Relaxed crystal structures

LiIrIn2 (Fm-3m), relaxed in PBE:
{"group": "Fm-3m", "cell": {"a": 6.537}, "sites": [["Li", "4a", 0, 0, 0], ["Ir", "4b", 0.5, 0.5, 0.5], ["In", "8c", 0.25, 0.25, 0.25]]}

Li2MgAl (Fm-3m), relaxed in PBE:
{"group": "Fm-3m", "cell": {"a": 6.513}, "sites": [["Al", "4a", 0, 0, 0], ["Mg", "4b", 0.5, 0.5, 0.5], ["Li", "8c", 0.25, 0.25, 0.25]]}

Li3Zn (Fm-3m), relaxed in PBE:
{"group": "Fm-3m", "cell": {"a": 6.407}, "sites": [["Zn", "4a", 0, 0, 0], ["Li", "4b", 0.5, 0.5, 0.5], ["Li", "8c", 0.25, 0.25, 0.25]]}
